Relaxed point defects in SbCu3S4 (Pmn21)

Each is one defect in a periodic cell, named by the atoms that it adds and removes. Nearby atoms may have rearranged, and its site needn't be the most stable one. Unless it was free, the lattice is the bulk crystal's, which may come from another functional.

S in place of one Sb atom (Cu24S33Sb7, charge +1), loosely relaxed in r2SCAN:
64
Lattice="7.5512 6.5437 -6.2658 7.5512 -6.5437 -6.2658 -7.5512 6.5437 -6.2658" pbc="T T T"
S 7.548 5.44 -16.341
Cu 5.667 4.371 -15.644
Cu 9.427 4.38 -15.639
Sb 3.803 7.611 -15.644
S 5.541 4.312 -13.363
S 9.562 4.315 -13.359
S 1.933 4.371 -13.386
S 1.935 10.805 -13.351
S 7.552 1.247 -13.341
S 3.73 1.123 -13.202
S 11.379 1.123 -13.201
S 3.774 7.646 -13.196
Cu 3.716 5.444 -12.555
Cu 5.628 2.176 -12.498
Cu 9.478 2.172 -12.499
Cu 1.867 2.288 -12.54
Sb 7.553 5.432 -12.526
Cu 1.878 8.665 -12.503
Sb 0.006 12.02 -12.508
S 3.782 -1.174 -10.254
S 11.316 -1.18 -10.254
S 5.738 2.206 -10.211
S 9.368 2.201 -10.209
S -1.81 2.263 -10.233
S 1.812 2.266 -10.234
S 3.788 5.358 -10.249
S -1.8 8.778 -10.224
S 1.804 8.786 -10.22
S 7.55 -1.128 -10.15
S 7.556 5.422 -10.082
S 0.006 5.455 -9.871
Cu 5.69 -2.169 -9.356
Cu 7.552 1.032 -9.387
Cu 0.001 1.078 -9.401
Sb 3.751 1.072 -9.38
Cu 5.675 4.35 -9.376
Cu 9.436 4.345 -9.382
Cu -1.869 4.41 -9.39
Cu 1.882 4.414 -9.391
Sb -3.768 7.622 -9.379
Cu 0.002 7.599 -9.403
Sb 3.77 7.62 -9.377
Cu 9.406 -2.168 -9.347
S 7.552 -5.358 -7.108
S 5.616 -2.178 -7.131
S 7.557 0.978 -7.097
S 0.004 1.162 -7.101
S -1.99 4.297 -7.079
S 1.995 4.296 -7.082
S 5.625 4.264 -7.081
S 3.78 1.099 -6.932
S 7.553 -0.941 -6.355
Cu 5.692 -4.252 -6.271
Cu 3.846 -1.1 -6.283
Cu -3.792 5.482 -6.27
Sb 0.003 5.479 -6.322
Cu 3.796 5.479 -6.271
Cu 5.676 2.116 -6.246
Cu -1.903 2.162 -6.234
Cu 1.909 2.165 -6.232
S 3.775 -1.189 -3.98
S -1.812 2.227 -3.95
S 1.813 2.229 -3.95
Cu 0 1.05 -3.134

Cu in place of one S atom (Cu25S31Sb8, charge +1), relaxed in r2SCAN:
64
Lattice="7.5512 6.5437 -6.2658 7.5512 -6.5437 -6.2658 -7.5512 6.5437 -6.2658" pbc="T T T"
S 7.534 5.336 -16.294
Sb 3.932 7.729 -15.694
Cu 5.58 4.404 -15.641
Cu 9.496 4.445 -15.608
S 1.952 10.829 -13.367
S 3.832 1.043 -13.293
S 7.577 1.196 -13.276
Cu 1.858 2.062 -13.273
S 5.595 4.262 -13.343
S 9.5 4.255 -13.333
S 1.989 4.297 -13.191
S 3.664 7.603 -13.225
S 11.375 1.151 -13.058
Sb 7.548 5.407 -12.484
Cu 3.864 5.475 -12.509
Cu 1.841 8.721 -12.464
Sb -0.01 11.958 -12.507
Cu 5.653 2.13 -12.444
Cu 9.473 2.135 -12.37
Sb -0.11 5.548 -12.438
Cu 1.023 3.328 -11.305
S -0.827 2.563 -10.419
S 3.781 -1.08 -10.211
S 5.696 2.139 -10.169
S 3.751 5.256 -10.219
S -1.826 8.809 -10.225
S 1.879 8.874 -10.183
S 11.202 -1.189 -10.115
S 9.287 2.134 -10.111
S 7.511 5.361 -10.063
S 7.551 -1.185 -10.014
S -0.079 5.731 -9.959
Sb 3.496 1.262 -9.509
Cu 5.625 -2.153 -9.378
Cu 9.426 4.307 -9.397
Cu 9.39 -2.314 -9.265
Cu 7.481 0.976 -9.345
Cu 5.617 4.277 -9.343
Cu -1.813 4.363 -9.346
Sb 3.78 7.586 -9.294
Cu 0.06 7.849 -9.293
Cu -0.212 0.827 -9.239
Cu 1.802 4.834 -9.236
S 7.453 -5.473 -7.247
S 5.556 -2.222 -7.115
S 3.783 1.077 -7.054
S -0.05 1.151 -7.064
S 7.522 1.228 -7.1
S -1.99 4.263 -7.085
S 1.961 4.323 -7.058
S 5.551 4.306 -7.064
Cu 3.734 -1.092 -6.32
Cu -2.006 2.125 -6.26
Cu 1.917 2.136 -6.314
Cu 5.706 -4.33 -6.179
Cu 5.615 2.162 -6.243
Cu -3.806 5.439 -6.23
Sb -0.035 5.443 -6.205
Cu 3.768 5.502 -6.141
S 3.796 -1.336 -4.009
S -1.86 2.242 -3.961
S 1.849 2.167 -4.003
Cu -0.026 1.033 -3.26
Sb 3.823 0.955 -3.205

Cu in place of one S atom (Cu25S31Sb8, charge +3), relaxed in r2SCAN:
64
Lattice="7.5512 6.5437 -6.2658 7.5512 -6.5437 -6.2658 -7.5512 6.5437 -6.2658" pbc="T T T"
S 7.551 5.284 -16.368
Cu 5.643 4.322 -15.591
Cu 9.461 4.321 -15.592
Sb 3.752 7.566 -15.617
S 7.552 1.139 -13.491
S 1.978 10.809 -13.419
S 5.692 4.297 -13.324
S 9.413 4.296 -13.325
S 2.123 4.197 -13.215
S 3.789 7.55 -13.166
S 3.806 1.1 -13.147
S 11.297 1.1 -13.147
Sb 7.553 5.777 -12.658
Cu 5.738 2.15 -12.556
Cu 9.367 2.15 -12.556
Cu 1.851 2.073 -12.493
Cu 3.89 5.384 -12.457
Cu 1.965 8.717 -12.478
S 5.767 2.162 -10.273
S 9.337 2.163 -10.273
S 0 5.427 -10.314
S 3.789 -1.239 -10.234
S 11.316 -1.241 -10.233
S -1.822 2.191 -10.193
S 1.823 2.191 -10.191
S 3.839 5.347 -10.21
S 7.552 5.373 -10.209
S -1.85 8.738 -10.211
S 1.853 8.737 -10.212
Cu 0 0.953 -9.92
Cu 5.717 4.273 -9.455
Cu 9.388 4.276 -9.456
Cu -1.88 4.422 -9.532
Cu 1.882 4.423 -9.533
Cu 0.002 7.568 -9.511
Sb 3.8 1.023 -9.351
Cu 7.553 1.132 -9.277
Sb -3.798 7.605 -9.326
Sb 3.801 7.604 -9.328
Cu 5.591 -2.239 -9.249
Cu 9.513 -2.242 -9.247
S 7.554 -1.13 -9.172
Cu 0.002 3.801 -7.98
S 7.551 -5.425 -7.162
S 5.575 4.264 -7.153
S -1.976 4.38 -7.176
S 1.977 4.387 -7.174
S 5.43 -2.345 -6.952
S 7.55 1.324 -6.962
S 3.758 1.009 -6.899
Sb 7.553 -1.111 -6.587
Sb 7.551 5.378 -6.306
Cu 5.698 -4.469 -6.229
Cu 3.665 -1.159 -6.193
Cu 5.583 2.17 -6.208
Cu -3.887 5.497 -6.246
Cu 3.889 5.498 -6.246
Cu -2.375 2.507 -6.074
Cu 2.378 2.516 -6.071
Sb -0.002 5.598 -5.955
S -1.79 2.255 -3.952
S 1.793 2.254 -3.95
S 3.715 -1.196 -3.946
Cu 0 0.982 -3.234

Cu in place of one S atom (Cu25S31Sb8, charge -1), loosely relaxed in r2SCAN:
64
Lattice="7.5512 6.5437 -6.2658 7.5512 -6.5437 -6.2658 -7.5512 6.5437 -6.2658" pbc="T T T"
S 7.442 5.374 -16.303
Sb 3.945 7.722 -15.747
Cu 5.54 4.329 -15.65
Cu 9.407 4.448 -15.6
S 5.546 4.243 -13.38
S 2.015 10.797 -13.407
S 7.557 1.244 -13.287
S 1.932 4.322 -13.297
S 9.51 4.285 -13.331
S 3.688 7.611 -13.292
S 3.801 1.073 -13.227
Cu 1.856 2.137 -12.966
S 11.4 1.123 -12.942
Cu 3.796 5.468 -12.587
Sb 7.524 5.39 -12.502
Cu 1.856 8.707 -12.507
Sb 0.019 11.915 -12.526
Cu 5.638 2.145 -12.438
Cu 9.475 2.13 -12.386
Sb -0.102 5.421 -12.402
S -0.728 2.659 -10.519
Cu 1.469 2.488 -10.347
S 3.891 5.299 -10.304
S 1.828 8.916 -10.26
S 3.699 -1.046 -10.222
S 5.705 2.168 -10.174
S -1.826 8.765 -10.245
S 7.453 -1.159 -10.054
S 11.178 -1.21 -10.105
S 9.289 2.125 -10.114
S 7.613 5.391 -10.061
S 0.125 5.72 -9.903
Cu 5.524 -2.193 -9.451
Sb 3.538 1.285 -9.495
Cu 9.526 4.298 -9.42
Cu -1.681 4.432 -9.37
Cu 9.297 -2.234 -9.31
Cu -0.259 0.891 -9.278
Cu 7.492 0.98 -9.335
Cu 5.73 4.323 -9.337
Sb 3.754 7.618 -9.283
Cu 0.069 7.844 -9.299
Cu 2.028 4.788 -9.233
S 7.517 -5.472 -7.207
S 5.517 -2.306 -7.205
S -0.044 1.14 -7.092
S 3.768 1.088 -7.064
S 7.558 1.104 -7.08
S -1.99 4.308 -7.102
S 2.03 4.257 -7.081
S 5.555 4.299 -7.061
Cu 3.815 -1.087 -6.334
Cu 1.898 2.121 -6.272
Cu 5.653 2.127 -6.28
Cu -1.988 2.154 -6.335
Sb 0.009 5.448 -6.253
Cu 5.759 -4.361 -6.217
Cu -3.826 5.461 -6.233
Cu 3.723 5.484 -6.119
S 3.905 -1.342 -4.039
S -1.857 2.22 -4.011
S 1.796 2.206 -4.006
Cu -0.037 1.047 -3.224
Sb 3.78 0.969 -3.177

Cu in place of one S atom (Cu25S31Sb8, charge -3), loosely relaxed in r2SCAN:
64
Lattice="7.5512 6.5437 -6.2658 7.5512 -6.5437 -6.2658 -7.5512 6.5437 -6.2658" pbc="T T T"
S 7.448 5.412 -16.273
Cu 5.567 4.295 -15.659
Cu 9.424 4.403 -15.666
Sb 3.94 7.725 -15.681
S 2.084 10.84 -13.458
S 9.521 4.234 -13.392
S 5.591 4.284 -13.364
S 1.838 4.383 -13.269
S 3.829 1.094 -13.225
Cu 1.849 2.135 -13.197
S 3.64 7.569 -13.233
S 7.589 1.362 -13.142
S 11.493 1.126 -12.848
Cu 3.79 5.419 -12.576
Cu 1.751 8.747 -12.617
Sb 7.577 5.395 -12.504
Sb 0.078 11.88 -12.509
Cu 5.628 2.209 -12.403
Cu 9.578 2.178 -12.343
Cu 1.043 3.537 -11.287
S -0.777 2.669 -10.446
S 1.728 8.887 -10.356
S 7.489 -1.191 -10.297
S 3.892 5.255 -10.319
S 3.706 -1.055 -10.19
S -1.837 8.712 -10.231
S 9.299 2.134 -10.084
S 5.622 2.164 -10.144
S 7.572 5.345 -10.061
S 11.18 -1.214 -10.022
Cu 5.615 -2.193 -9.57
Cu 7.427 0.913 -9.504
Sb 3.424 1.292 -9.462
Cu 9.523 4.347 -9.46
Cu 9.247 -2.275 -9.344
Cu 5.686 4.299 -9.3
Cu -1.834 4.36 -9.329
Cu -0.25 0.921 -9.244
Cu 2.105 4.688 -9.207
S 0.11 5.621 -9.174
Sb 3.605 7.576 -9.237
Cu 0.085 7.873 -9.191
S 5.604 -2.244 -7.296
S 7.497 1.17 -7.258
S 7.494 -5.512 -7.19
S -0.072 1.168 -7.064
S 3.776 1.035 -7.033
S -2.101 4.227 -7.036
S 2.199 4.226 -6.987
S 5.566 4.306 -7.034
Sb 0.031 5.442 -6.59
Cu 3.803 -1.163 -6.392
Cu 1.895 2.102 -6.278
Cu 5.654 2.128 -6.277
Cu 5.783 -4.263 -6.19
Cu -2.034 2.112 -6.248
Cu -3.815 5.509 -6.174
Sb 7.225 -0.908 -6.02
Cu 3.813 5.489 -6.009
S 3.898 -1.328 -4.095
S 1.748 2.174 -4.002
S -1.952 2.128 -3.943
Cu -0.069 0.995 -3.196
Sb 3.741 0.957 -3.173

Cu in place of one Sb atom (Cu25S32Sb7, charge -4), relaxed in r2SCAN:
64
Lattice="7.5512 6.5437 -6.2658 7.5512 -6.5437 -6.2658 -7.5512 6.5437 -6.2658" pbc="T T T"
S 7.552 5.442 -16.309
Cu 5.665 4.339 -15.67
Cu 9.438 4.34 -15.673
Sb 3.797 7.675 -15.675
S 7.551 1.164 -13.377
S 5.496 4.266 -13.402
S 9.605 4.275 -13.403
S 2.079 10.82 -13.374
S 1.823 4.394 -13.298
S 3.751 7.601 -13.152
S 3.739 1.091 -13.082
S 11.36 1.096 -13.087
Cu 3.705 5.403 -12.579
Cu 1.823 8.7 -12.589
Cu 5.652 2.157 -12.519
Cu 9.446 2.165 -12.52
Cu 1.887 2.273 -12.542
Sb 7.55 5.406 -12.466
Cu 0.001 5.494 -12.444
S -1.696 2.294 -10.262
S 1.697 2.299 -10.262
S 3.801 5.372 -10.277
S -1.75 8.776 -10.294
S 1.754 8.773 -10.292
S 3.809 -1.222 -10.206
S 11.299 -1.22 -10.207
S 5.832 2.232 -10.229
S 9.267 2.242 -10.23
S 0.004 5.475 -10.179
S 7.553 -1.085 -10.011
S 7.555 5.463 -9.897
Cu -1.852 4.423 -9.468
Cu 1.861 4.427 -9.463
Cu 0.002 1.06 -9.392
Sb 3.75 1.13 -9.412
Cu 5.658 4.335 -9.389
Cu 9.457 4.346 -9.387
Cu 0.002 7.59 -9.417
Sb -3.776 7.677 -9.369
Sb 3.783 7.674 -9.372
Cu 5.711 -2.178 -9.272
Cu 9.394 -2.177 -9.273
Cu 7.555 1.033 -9.277
S -2.022 4.305 -7.153
S 2.029 4.305 -7.152
S 7.552 -5.313 -7.089
S 0.002 1.183 -7.12
S 5.477 4.278 -7.108
S 5.731 -2.15 -7.03
S 7.553 1.044 -7.044
S 3.807 1.058 -6.892
Cu 5.665 -4.274 -6.277
Cu 3.849 -1.137 -6.315
Cu -1.91 2.169 -6.292
Cu 1.916 2.167 -6.296
Cu 5.732 2.159 -6.323
Sb 0.002 5.408 -6.252
Sb 7.553 5.42 -6.3
Cu -3.742 5.474 -6.206
Cu 3.749 5.479 -6.206
S 3.76 -1.166 -4.013
S -1.746 2.265 -4.002
S 1.757 2.267 -4.006
Cu 0.009 1.088 -3.093

Sb in place of one S atom (Cu24S31Sb9, charge -1), loosely relaxed in r2SCAN:
64
Lattice="7.5512 6.5437 -6.2658 7.5512 -6.5437 -6.2658 -7.5512 6.5437 -6.2658" pbc="T T T"
S 7.552 5.535 -16.283
Sb 3.789 7.678 -15.67
Cu 5.729 4.361 -15.611
Cu 9.374 4.361 -15.611
S 1.95 4.295 -13.391
S 2.104 10.808 -13.414
S 7.549 1.09 -13.342
S 5.613 4.222 -13.329
S 9.488 4.221 -13.329
S 3.747 7.499 -13.197
S 3.752 1.154 -13.137
S 11.346 1.154 -13.138
Cu 1.828 2.176 -12.588
Cu 1.94 8.702 -12.552
Cu 5.688 2.097 -12.494
Cu 9.409 2.095 -12.491
Sb -0.001 5.436 -12.492
Cu 3.787 5.353 -12.523
Sb 7.553 5.459 -12.512
Sb 0 11.829 -12.526
S -1.809 2.309 -10.332
S 1.808 2.306 -10.329
S 3.806 5.373 -10.281
S -1.769 8.814 -10.258
S 1.769 8.814 -10.258
S 3.744 -1.16 -10.177
S 11.363 -1.155 -10.178
S 5.782 2.201 -10.223
S 9.319 2.201 -10.223
S 7.553 -1.074 -10.055
S 7.55 5.377 -10.072
S -0.002 5.465 -10.036
Cu -0.003 1.173 -9.554
Cu 5.679 -2.184 -9.41
Cu 9.431 -2.169 -9.403
Sb 3.764 1.13 -9.407
Cu 5.652 4.322 -9.405
Cu 9.45 4.321 -9.406
Cu -1.921 4.413 -9.411
Cu 1.918 4.412 -9.41
Cu 0 7.629 -9.357
Cu 7.55 1.056 -9.309
Sb -3.721 7.635 -9.347
Sb 3.721 7.636 -9.348
S -2.239 4.342 -7.171
S 2.23 4.347 -7.166
S 7.55 -5.482 -7.131
S 5.599 -2.248 -7.129
S 7.551 1.195 -7.056
Sb 0 1.593 -7.102
S 5.445 4.264 -7.147
S 3.8 0.959 -6.934
Cu 5.72 -4.366 -6.325
Cu 3.764 -1.188 -6.261
Cu 5.611 2.157 -6.285
Sb -0.003 5.293 -6.287
Cu -2.236 2.346 -6.175
Cu 2.233 2.348 -6.172
Cu -3.851 5.571 -6.184
Cu 3.851 5.571 -6.185
S 3.743 -1.17 -4.019
S -1.835 2.226 -3.95
S 1.839 2.234 -3.943
Cu 0.002 1.031 -3.147

Sb in place of one Cu atom (Cu23S32Sb9, charge +4), relaxed in r2SCAN:
64
Lattice="7.5512 6.5437 -6.2658 7.5512 -6.5437 -6.2658 -7.5512 6.5437 -6.2658" pbc="T T T"
S 7.547 4.868 -16.521
Cu 5.543 4.333 -15.617
Cu 9.55 4.339 -15.618
S 7.551 1.201 -13.38
S 5.56 4.319 -13.36
S 9.541 4.322 -13.361
S 1.967 4.353 -13.38
S 2.008 10.801 -13.384
S 3.773 1.109 -13.228
S 11.325 1.11 -13.225
S 3.783 7.645 -13.179
Cu 1.886 2.224 -12.614
Cu 5.651 2.184 -12.55
Cu 9.447 2.19 -12.547
Sb -0.001 5.475 -12.508
Cu 3.774 5.482 -12.504
Cu 1.908 8.685 -12.505
Sb 7.551 5.363 -12.448
S 3.781 -1.143 -10.257
S 11.319 -1.143 -10.258
S 5.782 2.231 -10.27
S 9.32 2.232 -10.268
S -1.994 2.403 -10.323
S 1.997 2.406 -10.327
S 3.791 5.355 -10.231
S -1.854 8.746 -10.224
S 1.854 8.748 -10.22
S 7.55 -1.107 -10.075
S -0.002 5.492 -10.071
S 7.55 5.435 -10.031
Cu 5.661 -2.137 -9.392
Cu 9.439 -2.136 -9.393
Sb 0.003 0.933 -9.431
Cu 7.551 1.052 -9.392
Cu 5.672 4.33 -9.388
Cu 9.427 4.331 -9.386
Sb 3.797 7.604 -9.38
Cu -0.001 7.666 -9.391
Sb 3.885 1.083 -9.346
Sb 11.217 1.083 -9.345
Cu -1.863 4.463 -9.348
Cu 1.858 4.464 -9.348
S 7.55 -5.384 -7.068
S 5.583 -2.194 -7.114
S 7.551 1.177 -7.105
S -1.962 4.337 -7.079
S 1.961 4.338 -7.08
S 5.543 4.256 -7.119
S 3.763 1.102 -6.914
S -0.002 1.218 -6.806
Sb 7.55 5.356 -6.369
Cu 5.663 -4.323 -6.342
Cu -3.785 5.491 -6.276
Cu 3.787 5.49 -6.278
Cu 3.78 -1.061 -6.238
Cu 5.642 2.139 -6.243
Cu -1.976 2.246 -6.175
Cu 1.971 2.249 -6.174
Sb -0.001 5.494 -6.236
S 3.758 -1.19 -3.967
S -1.811 2.26 -3.908
S 1.809 2.26 -3.907
Cu -0.002 1.071 -3.101
Sb 3.753 1.061 -3.118

Sb in place of one Cu atom (Cu23S32Sb9, charge +2), relaxed in r2SCAN:
64
Lattice="7.5512 6.5437 -6.2658 7.5512 -6.5437 -6.2658 -7.5512 6.5437 -6.2658" pbc="T T T"
S 7.578 5.447 -16.298
Cu 9.47 4.388 -15.672
Cu 5.71 4.397 -15.606
Sb 3.793 7.641 -15.642
S 3.898 1.023 -13.47
S 7.531 1.187 -13.36
S 9.542 4.292 -13.387
S 2.056 4.938 -13.434
S 1.972 10.872 -13.409
S 5.588 4.347 -13.337
S 11.25 1.09 -13.223
S 3.838 7.795 -13.214
Sb 1.753 2.262 -12.96
Cu 5.616 2.187 -12.586
Cu 9.408 2.183 -12.511
Sb 7.588 5.448 -12.527
Cu 1.882 8.763 -12.542
Cu 3.963 5.664 -12.412
S 1.895 2.204 -10.356
S 11.386 -1.162 -10.264
S 3.776 -1.132 -10.296
S 5.697 2.203 -10.325
S 1.832 8.797 -10.256
S -1.782 2.22 -10.227
S 9.349 2.182 -10.24
S 3.813 5.382 -10.183
S 7.512 -1.082 -10.081
S 7.571 5.386 -10.095
S -1.681 8.838 -10.124
S 0.049 5.466 -10.029
Cu 5.62 -2.163 -9.432
Cu 9.447 -2.027 -9.409
Cu 0.065 1.09 -9.439
Cu 7.492 1.097 -9.442
Cu 1.897 4.317 -9.403
Cu 5.687 4.295 -9.406
Cu 9.429 4.309 -9.399
Sb 3.77 7.646 -9.388
Cu -1.756 4.325 -9.305
Cu 0.071 7.63 -9.349
Sb 3.84 1.051 -9.189
S 5.62 -2.268 -7.147
S 0.047 1.17 -7.141
S 7.505 1.277 -7.149
S 5.462 4.164 -7.148
S 1.969 4.259 -7.111
S -1.924 4.337 -7.05
Cu -3.793 5.484 -6.285
Cu 3.763 5.459 -6.286
Cu 5.522 -4.32 -6.208
Cu 3.807 -1.24 -6.162
Sb 7.478 -0.939 -6.208
Cu 5.662 2.131 -6.162
Cu -1.801 2.198 -6.248
Sb 7.454 5.147 -6.185
Sb 0.035 5.48 -6.244
S 3.691 1.029 -6.103
Cu 1.788 2.237 -6.101
S -1.811 2.237 -3.962
S 3.843 -1.402 -3.838
S 1.673 2.322 -3.708
Sb 3.783 1.036 -3.573
Cu -0.091 1.001 -3.111
S -0.438 0.784 -0.868
